Relaxed point defects in ThTi2O6 (P-31m)

Each is one defect in a periodic cell, named by the atoms that it adds and removes. Nearby atoms may have rearranged, and its site needn't be the most stable one. Unless it was free, the lattice is the bulk crystal's, which may come from another functional.

O in place of one Th atom (O49Th7Ti16, charge -4), loosely relaxed in r2SCAN:
72
Lattice="0 0 9.9849 5.1111 8.8527 0 -5.1111 8.8527 0" pbc="T T T"
O 3.957 6.899 0.954
O -0.605 4.411 1.416
O -3.44 6.012 1.422
O 1.648 5.976 1.391
O -0.852 7.17 1.431
O 1.778 8.906 1.414
O -0.938 10.513 1.406
O 1.575 11.779 1.421
O -0.796 13.286 1.377
O -2.977 8.803 1.456
O 4.039 10.653 1.456
O -3.486 11.621 1.506
O 4.525 7.89 1.816
Ti 2.595 7.441 2.347
Ti 0.005 14.852 2.339
Ti -0.038 2.864 2.533
Ti 0.098 5.838 2.55
Ti -2.471 7.381 2.549
Ti -2.574 10.238 2.517
Ti 2.522 10.415 2.485
Ti -0.09 11.883 2.49
O 3.552 6.207 3.542
O 1.009 7.226 3.541
O 0.592 13.377 3.534
O 0.794 4.394 3.618
O -1.542 5.961 3.605
O -1.742 8.835 3.649
O -4.246 10.307 3.565
O 0.867 10.589 3.602
O -1.667 11.71 3.603
O -1.652 2.88 3.652
O -4.036 7.182 3.659
O 3.071 8.965 3.661
Th 4.994 8.709 4.985
Th 0.171 8.86 4.981
Th 2.415 13.331 4.985
Th -2.431 13.417 4.973
O 1.687 2.954 6.33
O 1.54 6.088 6.331
O -0.541 13.217 6.329
O -0.786 4.474 6.359
O -3.511 6.099 6.383
O -0.975 7.34 6.358
O 1.975 8.823 6.396
O -0.874 10.441 6.362
O 1.711 11.592 6.378
O -0.97 15.973 6.415
O -0.814 1.547 6.47
O -3.379 8.936 6.45
Ti -0.084 5.975 7.342
Ti -2.565 10.405 7.449
Ti 0.101 11.749 7.408
Ti 0.045 2.993 7.457
Ti -2.677 7.44 7.541
Ti 2.557 7.357 7.603
Ti 2.67 10.229 7.596
Ti 0.024 14.725 7.597
O -1.6 2.848 8.535
O 0.591 4.554 8.536
O 0.874 7.282 8.542
O -1.86 8.917 8.512
O -1.49 11.674 8.54
O -1.717 14.68 8.493
O 1.143 2.007 8.595
O -1.655 6.115 8.557
O 3.199 8.769 8.585
O 0.975 10.404 8.568
O 0.808 13.229 8.551
O 0.928 15.993 8.565
Th 2.408 4.224 9.923
Th -2.445 4.429 9.979
Th -0.108 8.847 9.982

O in place of one Th atom (O49Th7Ti16, charge -6), loosely relaxed in r2SCAN:
72
Lattice="0 0 9.9849 5.1111 8.8527 0 -5.1111 8.8527 0" pbc="T T T"
O -0.021 0.062 0.013
Th -0.002 8.843 0.002
O -0.999 1.735 1.386
O -0.707 4.45 1.418
O -3.443 5.969 1.449
O 1.602 6.012 1.414
O 4.093 7.087 1.385
O -0.899 7.225 1.418
O -3.066 8.851 1.387
O 1.781 8.853 1.444
O -0.892 10.473 1.417
O -3.438 11.735 1.442
O 1.615 11.698 1.417
O -0.697 13.248 1.414
Ti -0.048 2.9 2.422
Ti -2.566 7.433 2.428
Ti 2.61 7.365 2.421
Ti -2.57 10.276 2.419
Ti 2.622 10.347 2.416
Ti -0.038 14.8 2.424
Ti 0.005 5.894 2.591
Ti 0.006 11.806 2.587
O -4.206 7.286 3.536
O 3.296 8.847 3.536
O -4.196 10.419 3.535
O -1.614 2.805 3.643
O 0.703 4.434 3.605
O -1.617 6.027 3.609
O 0.923 7.235 3.605
O -1.864 8.851 3.636
O 0.927 10.472 3.606
O -1.612 11.673 3.605
O 0.696 13.272 3.61
O -1.62 14.897 3.633
Th -0.003 0.01 4.996
Th -2.551 4.419 4.995
Th 0.005 8.852 4.981
Th -2.552 13.278 4.982
O 1.623 2.809 6.338
O -3.487 6.04 6.342
O 1.877 8.851 6.341
O -0.906 1.574 6.438
O -0.691 4.438 6.366
O 1.624 6.032 6.364
O -0.922 7.238 6.37
O -3.299 8.847 6.443
O -0.924 10.47 6.366
O 1.616 11.667 6.369
O -0.69 13.27 6.368
O -0.897 16.134 6.443
Ti 0.01 5.895 7.381
Ti -0.001 11.799 7.388
Ti -2.621 10.343 7.548
Ti 0.038 2.904 7.553
Ti -2.605 7.367 7.553
Ti 2.578 7.435 7.554
Ti 2.579 10.277 7.557
Ti 0.039 14.796 7.553
O -1.668 2.891 8.537
O -1.779 8.847 8.528
O -1.658 14.817 8.532
O 1.01 1.753 8.589
O 0.712 4.455 8.556
O -1.589 6.018 8.556
O -4.077 7.067 8.596
O 0.906 7.235 8.554
O 3.09 8.854 8.587
O 0.898 10.462 8.556
O -1.604 11.686 8.559
O 0.701 13.241 8.558
Th -2.557 4.441 9.971
Th -2.55 13.282 9.982

O in place of one Th atom (O49Th7Ti16, charge -3, atomic moments summing to 0.8 μB), loosely relaxed in r2SCAN:
72
Lattice="0 0 9.9849 5.1111 8.8527 0 -5.1111 8.8527 0" pbc="T T T"
Th 2.569 4.481 0.007
O -0.454 16.917 0.659
O -1.005 1.807 1.398
O -0.697 4.476 1.402
O 4.089 7.084 1.362
O -0.909 7.258 1.413
O -3.072 8.876 1.393
O -0.887 10.455 1.403
O 1.617 11.68 1.416
O 1.678 2.904 1.453
O 1.613 6.06 1.462
O 1.842 8.838 1.48
O -0.688 13.26 1.46
O 1.627 14.842 1.462
Ti -0.01 2.931 2.438
Ti -2.575 7.441 2.412
Ti -2.578 10.296 2.423
Ti 2.63 10.353 2.436
Ti -0.047 5.879 2.526
Ti -0.004 11.728 2.523
Ti 2.457 7.408 2.63
Ti 0.074 14.663 2.607
O 0.931 1.62 3.541
O 3.339 8.849 3.548
O 0.886 16.14 3.533
O -1.6 2.802 3.626
O 0.666 4.459 3.608
O -1.638 6.049 3.58
O 0.895 7.272 3.64
O -1.915 8.855 3.62
O 0.946 10.451 3.59
O -1.584 11.633 3.609
O 0.728 13.249 3.631
O -1.625 14.884 3.574
Th -2.476 4.423 5.032
Th -5.049 8.902 5.029
Th -0.079 8.921 5.032
Th -2.579 13.215 5.008
O -3.478 6.048 6.348
O -0.633 4.398 6.384
O 1.657 6.015 6.376
O -0.903 7.198 6.365
O 4.217 7.324 6.444
O -3.228 8.846 6.447
O 1.827 8.854 6.354
O -0.968 10.534 6.388
O -3.513 11.615 6.381
O 1.593 11.679 6.369
O -0.71 13.314 6.375
O 4.176 10.428 6.454
Ti 0.035 5.878 7.404
Ti -0.017 11.85 7.414
Ti -2.563 7.358 7.543
Ti 2.578 7.428 7.522
Ti 2.541 10.297 7.528
Ti 0.037 14.825 7.53
Ti 0.028 2.885 7.593
Ti -2.597 10.331 7.605
O -1.58 5.993 8.549
O 3.477 6.022 8.545
O -1.738 8.845 8.535
O 3.43 11.735 8.532
O 0.715 4.424 8.579
O -4.051 7.083 8.568
O 0.923 7.188 8.563
O 2.996 8.868 8.582
O 0.877 10.508 8.555
O -4.109 10.566 8.605
O -1.626 11.714 8.579
O 0.683 13.277 8.561
Th 0.093 8.833 9.959
Th 2.528 13.297 9.963

O in place of one Th atom (O49Th7Ti16, charge -5, atomic moments summing to 0.8 μB), loosely relaxed in r2SCAN:
72
Lattice="0 0 9.9849 5.1111 8.8527 0 -5.1111 8.8527 0" pbc="T T T"
O 0 0.013 0.002
Th -0.004 8.846 0.001
Th -2.552 13.28 0.001
O -1.04 1.809 1.387
O -0.7 4.456 1.421
O -3.449 5.976 1.449
O 1.595 6.005 1.422
O 4.065 7.049 1.381
O -0.892 7.222 1.419
O 1.789 8.849 1.448
O -3.008 8.858 1.387
O -0.883 10.473 1.423
O 1.607 11.693 1.416
O -0.698 13.239 1.418
O -3.442 11.727 1.451
Ti -0.026 2.915 2.428
Ti -2.564 7.421 2.433
Ti 2.606 7.351 2.437
Ti -2.552 10.276 2.437
Ti 2.599 10.333 2.422
Ti -0.041 14.789 2.434
Ti 0 5.898 2.585
Ti 0.009 11.808 2.58
O -4.207 7.291 3.523
O 3.3 8.851 3.521
O -4.198 10.42 3.521
O -1.61 2.798 3.625
O 0.687 4.422 3.607
O -1.62 6.033 3.61
O 0.926 7.228 3.611
O -1.867 8.849 3.641
O 0.943 10.473 3.605
O -1.608 11.665 3.607
O 0.699 13.273 3.608
O -1.62 14.898 3.646
Th -0.002 0.006 4.985
Th -2.552 4.42 4.985
Th 0.007 8.855 4.982
Th -2.552 13.275 4.982
O 1.879 8.854 6.333
O -3.489 11.659 6.325
O -0.695 4.434 6.368
O -3.488 6.044 6.351
O 1.62 6.037 6.364
O -0.932 7.239 6.369
O -0.926 10.474 6.363
O 1.622 11.664 6.368
O -0.679 13.28 6.368
O -0.904 1.568 6.452
O -3.304 8.849 6.455
O -0.899 16.137 6.455
Ti 0.003 5.898 7.387
Ti 0.002 11.798 7.393
Ti 0.047 2.915 7.548
Ti -2.592 7.372 7.548
Ti 2.56 7.434 7.538
Ti -2.612 10.357 7.539
Ti 0.032 14.788 7.546
Ti 2.571 10.284 7.553
O -1.661 2.881 8.533
O -1.788 8.854 8.525
O -1.659 14.828 8.523
O 0.711 4.468 8.554
O -1.59 6.019 8.558
O -4.055 7.027 8.597
O 0.893 7.233 8.55
O 3.03 8.845 8.591
O 0.891 10.469 8.556
O -4.068 10.646 8.6
O -1.595 11.7 8.553
O 0.702 13.24 8.555
Th -2.554 4.437 9.981

O in place of one Th atom (O49Th7Ti16, charge +1, atomic moments summing to 0.8 μB), loosely relaxed in r2SCAN:
72
Lattice="0 0 9.9849 5.1111 8.8527 0 -5.1111 8.8527 0" pbc="T T T"
O 0.195 17.291 0.826
O 4.111 10.518 1.246
O -0.783 4.429 1.292
O -3.738 8.621 1.328
O 1.627 11.701 1.326
O 1.624 6.02 1.402
O 1.772 8.774 1.41
O -0.959 10.538 1.419
O -3.417 11.707 1.396
O -0.527 16.347 1.363
O -1.039 7.247 1.492
O -0.587 13.393 1.525
O -3.48 6.052 1.628
Ti -0.026 2.858 2.258
Ti -0.049 5.773 2.337
Ti 2.618 10.269 2.293
Ti 0.136 11.793 2.434
Ti 2.349 7.354 2.623
Ti -2.462 10.551 2.655
Ti -2.498 7.246 2.811
Ti 0.112 14.651 2.856
O 3.309 8.809 3.442
O -4.212 10.384 3.42
O 0.593 4.378 3.475
O 3.46 6.054 3.53
O -1.862 8.914 3.501
O 0.966 10.475 3.512
O 3.536 11.539 3.49
O 0.882 7.201 3.633
O -1.606 5.945 3.688
O -1.624 11.764 3.655
O 0.813 13.219 3.722
O -4.181 7.278 3.787
Th -2.295 4.069 5.14
Th 2.25 4.479 5.073
Th 0.091 8.99 5.056
Th 4.987 9.059 5.076
O -1.122 1.976 6.272
O 1.515 2.649 6.306
O -0.369 4.573 6.29
O 2.03 8.931 6.32
O 1.384 11.594 6.324
O 1.759 6.215 6.405
O -0.853 7.31 6.392
O -3.368 8.695 6.449
O -1.085 10.357 6.398
O -0.897 13.249 6.402
O -0.778 16.149 6.471
O 1.741 14.613 6.626
Ti -2.422 7.349 7.433
Ti -0.171 11.691 7.43
Ti -0.115 14.635 7.429
Ti 0.183 5.981 7.511
Ti -0.002 3.017 7.598
Ti 2.704 7.567 7.581
Ti -2.778 10.233 7.551
Ti 2.508 10.412 7.584
O -1.776 3.132 8.425
O 0.785 1.662 8.512
O 0.89 4.472 8.528
O 3.248 9.045 8.53
O 0.827 10.406 8.533
O -1.369 6.099 8.614
O 1.043 7.367 8.576
O -1.96 8.77 8.61
O -1.77 11.518 8.572
O -1.573 14.976 8.616
O 1.237 15.503 8.62
O 0.358 13.103 8.651
Th 2.334 13.545 9.847
Th -0.075 8.807 9.966
Th -2.341 13.233 9.957

O in place of one Ti atom (O49Th8Ti15, charge -2), loosely relaxed in r2SCAN:
72
Lattice="0 0 9.9849 5.1111 8.8527 0 -5.1111 8.8527 0" pbc="T T T"
Th -2.307 4.459 0.006
Th 2.295 4.21 0.067
Th -0.306 8.595 0.056
Th -4.824 9.126 0.064
O 3.886 10.464 1.019
O -3.476 11.218 1.161
O 1.652 8.839 1.309
O 1.522 11.837 1.267
O 4.259 7.412 1.391
O -2.997 8.631 1.402
O -0.878 10.41 1.368
O -0.889 13.353 1.408
O 1.671 5.994 1.476
O -0.901 6.912 1.49
O 1.656 14.734 1.454
O -0.551 4.254 1.677
Ti 2.498 10.36 2.133
Ti -0.13 11.784 2.349
Ti 0.003 14.83 2.34
Ti 2.503 7.429 2.383
Ti -2.736 10.274 2.59
Ti -2.391 7.295 2.662
O -0.544 3.401 2.895
Ti 0.126 5.723 2.895
O 3.267 11.921 3.305
O 3.108 9.061 3.44
O 0.95 10.7 3.52
O -1.728 11.603 3.528
O 3.585 6.427 3.645
O -4.054 7.092 3.629
O 0.923 7.368 3.569
O -1.653 8.749 3.595
O -4.191 9.971 3.601
O 0.333 13.337 3.647
O 1.265 4.726 3.832
O -1.569 5.854 3.77
Th 4.857 8.614 4.888
Th 0.224 9.072 4.96
Th -2.07 13.432 5.021
Th 2.135 13.259 5.058
O -0.9 1.608 6.316
O 1.605 11.363 6.334
O 1.629 3.032 6.355
O -0.897 4.543 6.398
O 2.09 8.679 6.354
O -3.375 8.937 6.374
O -0.976 10.549 6.357
O -0.227 13.203 6.417
O -0.924 15.773 6.428
O 1.633 5.957 6.493
O -3.412 6.122 6.475
O -0.862 7.465 6.464
Ti -0.087 3.031 7.264
Ti -2.647 10.443 7.306
Ti -0.009 5.971 7.415
Ti -2.543 7.516 7.424
Ti 2.622 10.191 7.538
Ti 2.623 7.261 7.619
Ti 0.072 11.679 7.637
Ti 0.089 14.715 7.727
O 0.909 1.835 8.468
O 3.45 8.763 8.534
O 0.919 10.233 8.536
O -1.598 11.746 8.515
O 3.419 11.654 8.45
O 0.417 4.492 8.636
O 0.998 7.227 8.615
O -4.185 7.28 8.618
O -2.055 9.029 8.576
O 0.913 13.19 8.639
O -1.594 14.685 8.635
O -1.587 6.316 8.658

O in place of one Ti atom (O49Th8Ti15, charge -4), loosely relaxed in r2SCAN:
72
Lattice="0 0 9.9849 5.1111 8.8527 0 -5.1111 8.8527 0" pbc="T T T"
Th 0.029 8.917 0.041
Th 0.043 0.418 0.093
Th -2.208 4.127 0.143
Th 2.218 4.21 0.111
O -0.258 4.635 1.117
O 3.793 10.735 1.06
O -3.603 11.224 1.162
O 1.86 6.141 1.374
O -0.805 7.289 1.379
O -3.29 8.656 1.446
O 1.885 8.958 1.401
O -1.02 10.434 1.38
O -0.718 16.223 1.41
O -3.331 5.798 1.477
O 1.439 11.745 1.452
O -0.898 13.315 1.463
Ti 0.042 14.717 2.333
Ti -2.364 7.319 2.413
Ti 2.639 7.545 2.405
Ti 0.25 5.748 2.527
Ti 2.618 10.552 2.536
Ti -0.166 11.675 2.504
Ti -2.842 10.281 2.586
O -1.566 3.417 3.139
O 3.393 9.035 3.447
O 1.104 7.354 3.533
O -1.812 8.79 3.539
O 0.76 10.349 3.506
O 1.139 4.6 3.582
O -1.335 6.081 3.59
O -1.818 11.613 3.562
O -1.408 15.216 3.648
O -3.892 6.912 3.68
O -4.237 10.082 3.688
O 0.408 13.209 3.676
O 2.95 11.49 4.248
Th -2.757 4.781 4.893
Th -0.025 8.745 4.945
Th 0.007 17.33 4.942
Th -2.253 13.458 4.953
O -0.829 1.446 6.342
O -0.775 4.414 6.281
O -3.362 11.75 6.3
O 1.56 6.052 6.377
O -1.045 7.188 6.392
O 1.869 8.823 6.386
O -3.223 8.867 6.402
O -0.824 10.458 6.421
O 4.081 7.09 6.5
O 1.682 11.727 6.461
O -0.581 13.288 6.541
O 1.49 15.009 6.516
Ti 0.041 2.927 7.187
Ti 2.594 10.331 7.348
Ti -0.041 5.871 7.398
Ti -2.493 10.344 7.365
Ti 2.528 7.365 7.621
Ti 0.075 11.833 7.613
Ti -2.597 7.372 7.653
Ti -0.038 14.748 7.792
O -1.501 2.743 8.425
O 0.644 4.393 8.425
O -4.106 10.554 8.436
O -1.691 5.973 8.571
O 0.839 7.233 8.551
O 3.264 8.816 8.577
O -1.847 8.878 8.579
O 1.046 10.473 8.598
O -1.576 11.667 8.589
O 3.372 5.929 8.671
O 0.799 13.289 8.704
O 0.857 16.213 8.676

O in place of one Ti atom (O49Th8Ti15, charge -1, atomic moments summing to 0.9 μB), loosely relaxed in r2SCAN:
72
Lattice="0 0 9.9849 5.1111 8.8527 0 -5.1111 8.8527 0" pbc="T T T"
Th -0.367 8.578 0.045
Th -4.788 9.117 0.043
Th 2.306 4.223 0.054
O 3.904 10.419 1.012
O -3.453 11.227 1.17
O 1.646 8.804 1.287
O 1.59 11.851 1.295
O -2.941 8.62 1.373
O -0.841 10.399 1.37
O -0.861 13.33 1.397
O 1.662 14.746 1.434
O -0.852 16.227 1.371
O 1.673 5.963 1.535
O -0.892 6.837 1.475
O -0.581 4.182 1.785
Ti 2.464 10.287 2.073
Ti -0.09 11.776 2.344
Ti 0.028 14.784 2.349
Ti 2.613 7.417 2.361
Ti -2.688 10.254 2.572
Ti -2.4 7.269 2.664
O -0.47 3.203 2.768
Ti 0.196 5.859 2.92
O -1.637 2.966 3.367
O 3.17 9.024 3.384
O 1.002 10.667 3.497
O -1.695 11.596 3.526
O 3.573 6.347 3.622
O -4.058 7.092 3.62
O 0.966 7.389 3.62
O -1.623 8.721 3.575
O -4.15 9.965 3.581
O 0.407 13.317 3.612
O -1.568 5.838 3.751
O 1.076 4.629 3.89
Th 4.896 8.656 4.907
Th 0.186 9.122 4.988
Th -2.154 13.387 5.025
Th 2.148 13.295 5.085
O -0.923 1.634 6.322
O 1.577 11.391 6.332
O 1.592 3.06 6.371
O -0.933 4.572 6.425
O 2.055 8.703 6.36
O -3.387 8.973 6.372
O -1.015 10.591 6.356
O -0.275 13.234 6.401
O -0.937 15.826 6.434
O 1.615 5.963 6.504
O -3.434 6.153 6.457
O -0.878 7.491 6.469
Ti -0.133 3.056 7.29
Ti -2.667 10.484 7.331
Ti -0.022 6.004 7.434
Ti -2.567 7.547 7.418
Ti 2.594 10.199 7.549
Ti 2.615 7.289 7.614
Ti 0.062 11.705 7.635
Ti 0.056 14.729 7.71
O 0.882 1.868 8.481
O 3.434 8.781 8.533
O 0.888 10.245 8.53
O 3.383 11.674 8.461
O -1.614 11.767 8.522
O 0.984 7.242 8.621
O -4.197 7.287 8.607
O -2.1 9.057 8.583
O 0.914 13.21 8.623
O -1.61 14.704 8.633
O 0.373 4.524 8.676
O -1.61 6.371 8.672
Th -2.306 4.5 9.958

O in place of one Ti atom (O49Th8Ti15, charge -3, atomic moments summing to 0.9 μB), loosely relaxed in r2SCAN:
72
Lattice="0 0 9.9849 5.1111 8.8527 0 -5.1111 8.8527 0" pbc="T T T"
Th -0.07 8.988 0.018
Th 0.114 0.388 0.096
Th 2.243 4.166 0.11
Th -2.198 4.107 0.171
O -0.228 4.659 1.089
O 3.808 10.717 1.12
O -3.627 11.199 1.169
O 1.878 8.79 1.328
O -0.755 7.324 1.419
O -1.051 10.462 1.433
O 1.393 11.608 1.353
O -3.254 5.807 1.48
O 1.936 6.019 1.455
O -3.233 8.661 1.465
O -0.801 13.313 1.461
O -0.652 16.206 1.452
Ti 2.475 10.265 2.301
Ti 0.157 14.681 2.336
Ti 0.261 5.739 2.537
Ti -2.312 7.354 2.467
Ti 2.742 7.399 2.455
Ti -0.147 11.7 2.543
Ti -2.84 10.313 2.625
O -1.914 3.869 2.928
O 3.335 8.995 3.461
O 0.828 10.362 3.533
O 1.187 7.271 3.555
O -1.783 8.844 3.565
O -1.823 11.689 3.559
O 0.99 4.537 3.651
O -1.265 6.193 3.69
O -3.837 6.91 3.727
O -4.239 10.046 3.707
O 0.548 13.193 3.65
O -1.331 15.165 3.679
O 3.199 11.655 3.75
Th 0.013 8.658 4.945
Th -2.735 4.871 5.002
Th -2.36 13.498 4.996
Th -0.013 17.314 4.963
O -0.851 1.509 6.287
O -0.782 4.437 6.314
O -3.364 11.766 6.311
O 1.499 6.106 6.383
O -1.104 7.189 6.431
O 1.879 8.826 6.389
O -3.275 8.87 6.421
O -0.834 10.401 6.404
O 1.703 11.738 6.395
O 4.039 7.072 6.509
O -0.619 13.27 6.521
O 1.43 15.05 6.532
Ti 0.028 2.939 7.216
Ti -2.509 10.338 7.314
Ti 2.587 10.353 7.31
Ti -0.045 5.904 7.452
Ti 0.057 11.815 7.584
Ti -2.631 7.366 7.704
Ti 2.526 7.407 7.665
Ti -0.09 14.722 7.805
O 0.997 1.726 8.445
O -1.51 2.746 8.429
O 0.647 4.416 8.439
O 1.044 10.455 8.544
O -1.721 5.981 8.611
O 0.812 7.286 8.578
O 3.305 8.83 8.571
O -1.933 8.885 8.615
O -1.554 11.627 8.593
O 3.334 5.92 8.686
O 0.779 13.264 8.671
O 0.813 16.187 8.707

Ti in place of one O atom (O47Th8Ti17, charge +2), relaxed in r2SCAN:
72
Lattice="0 0 9.9849 5.1111 8.8527 0 -5.1111 8.8527 0" pbc="T T T"
Th 2.501 4.38 0.004
Ti -2.539 7.372 0.008
Th 0.384 9.13 0.008
O -0.922 7.367 1.226
O 1.505 2.702 1.335
O -3.371 6.012 1.252
O -0.671 4.536 1.364
O 1.727 6.109 1.377
O 2.171 8.878 1.39
O -1.027 10.411 1.4
O 3.973 10.787 1.372
O 1.434 11.414 1.386
O -0.723 13.232 1.401
O -0.782 16.145 1.411
Ti 0.043 6.003 2.328
Ti 0.031 14.717 2.332
Ti 2.644 7.378 2.544
Ti -2.617 10.366 2.452
Ti -0.024 3.05 2.567
Ti -2.539 7.326 2.621
Ti -0.069 11.761 2.556
Ti 2.55 10.352 2.725
O 0.798 1.562 3.487
O 0.79 4.486 3.486
O 0.988 7.348 3.495
O 0.751 13.21 3.486
O -1.534 14.887 3.547
O -1.689 2.954 3.618
O -1.435 6.114 3.588
O -2.047 8.864 3.58
O 3.355 8.894 3.633
O 0.868 10.373 3.626
O -1.684 11.627 3.608
O 1.01 15.892 3.618
Th 2.579 4.479 5.003
Th -2.607 4.651 5.01
Th -4.959 8.721 5.007
Th -0.164 8.76 5.004
O 1.528 6.002 6.431
O -1.013 7.073 6.386
O -3.076 8.915 6.39
O 1.727 8.866 6.373
O 4.229 10.346 6.358
O -3.396 11.662 6.423
O 1.696 11.779 6.364
O -0.688 13.38 6.443
O 1.458 15.07 6.402
O -0.776 4.336 6.46
O 4.102 7.345 6.511
O -0.803 10.455 6.501
Ti 2.544 10.334 7.268
Ti 0.078 2.898 7.378
Ti 2.436 7.333 7.45
Ti 0.013 11.92 7.437
Ti -2.573 7.393 7.467
Ti -0.087 5.851 7.615
Ti -2.469 10.316 7.61
Ti -0.034 14.86 7.674
O -1.44 2.513 8.599
O 0.659 4.35 8.573
O 3.385 6.062 8.606
O 0.78 7.225 8.587
O 2.901 8.849 8.611
O -4.097 10.401 8.567
O 1.107 10.779 8.613
O -1.542 11.712 8.596
O 0.734 13.41 8.602
O -1.753 5.955 8.725
O -4.202 7.404 8.772
O -1.775 8.82 8.765
Th 4.654 9.165 9.948
Th 2.576 12.793 9.981

Ti in place of one O atom (O47Th8Ti17, charge +4, atomic moments summing to 1.5 μB), loosely relaxed in r2SCAN:
72
Lattice="0 0 9.9849 5.1111 8.8527 0 -5.1111 8.8527 0" pbc="T T T"
Th 0.336 9.166 0.002
Th -2.578 13.196 0
O -0.982 7.397 1.233
O -3.353 6.073 1.256
O 1.542 2.728 1.393
O -0.706 4.515 1.371
O 1.71 6.075 1.362
O 2.122 8.86 1.387
O 3.994 10.731 1.374
O 1.435 11.396 1.372
O -0.671 13.251 1.384
O -0.783 16.167 1.402
O -1.059 10.439 1.455
Ti 0.091 5.921 2.33
Ti 0.012 14.745 2.341
Ti -0.042 3.004 2.543
Ti 2.625 7.38 2.519
Ti 0.001 11.804 2.547
Ti -2.549 10.51 2.613
Ti -2.494 7.296 2.68
Ti 2.545 10.321 2.715
O 0.813 1.558 3.512
O 0.744 4.488 3.49
O 0.989 7.301 3.493
O -2.013 8.887 3.525
O 0.794 13.242 3.471
O -1.524 14.891 3.531
O -1.447 6.12 3.595
O -4.101 7.102 3.58
O 3.311 8.868 3.636
O 0.871 10.399 3.632
O 3.425 11.76 3.616
O -1.666 11.729 3.65
Th -2.56 4.587 5.018
Th 2.533 4.564 5.037
Th -5.027 8.723 5.006
Th -0.104 8.752 5.001
O -0.871 1.508 6.368
O 1.492 6.043 6.448
O -1.029 7.067 6.372
O -3.099 8.913 6.365
O 1.756 8.875 6.37
O 1.689 11.77 6.363
O 1.437 15.046 6.366
O -0.745 4.335 6.466
O 4.07 7.319 6.51
O -0.79 10.423 6.507
O -3.363 11.677 6.452
O -0.727 13.366 6.464
Ti -2.608 7.386 7.324
Ti 2.557 10.343 7.273
Ti 0.092 2.903 7.395
Ti 0.018 11.901 7.42
Ti 2.423 7.352 7.479
Ti -0.073 5.851 7.64
Ti -2.466 10.336 7.601
Ti -0.073 14.831 7.669
O -1.415 2.5 8.611
O 0.659 4.371 8.596
O 3.388 6.082 8.631
O 0.75 7.247 8.596
O 2.873 8.862 8.621
O -4.075 10.41 8.583
O 1.136 10.811 8.625
O -1.508 11.636 8.628
O 0.712 13.404 8.598
O -1.795 5.947 8.682
O -4.181 7.387 8.719
O -1.81 8.761 8.74
Ti -2.508 7.3 9.941
Th 4.655 9.138 9.894
Th 2.559 12.772 9.94

Ti in place of one O atom (O47Th8Ti17, charge +3, atomic moments summing to 0.7 μB), loosely relaxed in r2SCAN:
72
Lattice="0 0 9.9849 5.1111 8.8527 0 -5.1111 8.8527 0" pbc="T T T"
Th 2.517 4.384 0.003
O -0.939 7.371 1.211
O -3.356 6.031 1.252
O 1.55 2.733 1.371
O -0.685 4.524 1.361
O 1.725 6.098 1.369
O 2.191 8.866 1.37
O -1.024 10.406 1.432
O 4.014 10.751 1.38
O 1.457 11.396 1.37
O -0.689 13.23 1.393
O -0.778 16.138 1.403
Ti 0.037 5.994 2.306
Ti 0.021 14.722 2.343
Ti 2.631 7.368 2.532
Ti -2.566 10.448 2.541
Ti -0.003 11.771 2.537
Ti -0.012 3.045 2.553
Ti -2.532 7.297 2.647
Ti 2.577 10.336 2.718
O 0.821 1.568 3.5
O 0.772 4.492 3.489
O 0.984 7.342 3.486
O -2.038 8.869 3.54
O 0.78 13.216 3.48
O -1.534 14.877 3.538
O -1.675 2.929 3.618
O -1.435 6.103 3.586
O 3.351 8.877 3.632
O 0.89 10.374 3.621
O -1.655 11.661 3.623
O 1.001 15.915 3.61
Th 2.539 4.511 5.021
Th -2.574 4.619 5.017
Th -4.983 8.734 5.008
Th -0.144 8.766 5
O 1.508 6.017 6.446
O -1.021 7.066 6.382
O -3.073 8.909 6.378
O 1.727 8.873 6.366
O 4.216 10.352 6.369
O -3.4 11.651 6.442
O 1.679 11.778 6.364
O 1.454 15.061 6.393
O -0.763 4.329 6.472
O 4.089 7.348 6.514
O -0.814 10.453 6.498
O -0.719 13.386 6.459
Ti 2.53 10.343 7.269
Ti 0.066 2.894 7.404
Ti 2.427 7.345 7.448
Ti -2.586 7.391 7.385
Ti 0 11.911 7.425
Ti -0.087 5.845 7.642
Ti -2.489 10.337 7.616
Ti -0.058 14.847 7.673
O 0.654 4.356 8.59
O 3.393 6.098 8.623
O 0.766 7.227 8.592
O 2.85 8.859 8.618
O -4.104 10.388 8.58
O 1.096 10.799 8.611
O 3.666 11.352 8.612
O -1.55 11.683 8.607
O 0.71 13.414 8.603
O -1.777 5.955 8.712
O -4.179 7.394 8.752
O -1.797 8.79 8.764
Th 4.619 9.133 9.921
Ti -2.536 7.381 9.979
Th 0.394 9.143 9.983
Th 2.564 12.808 9.956
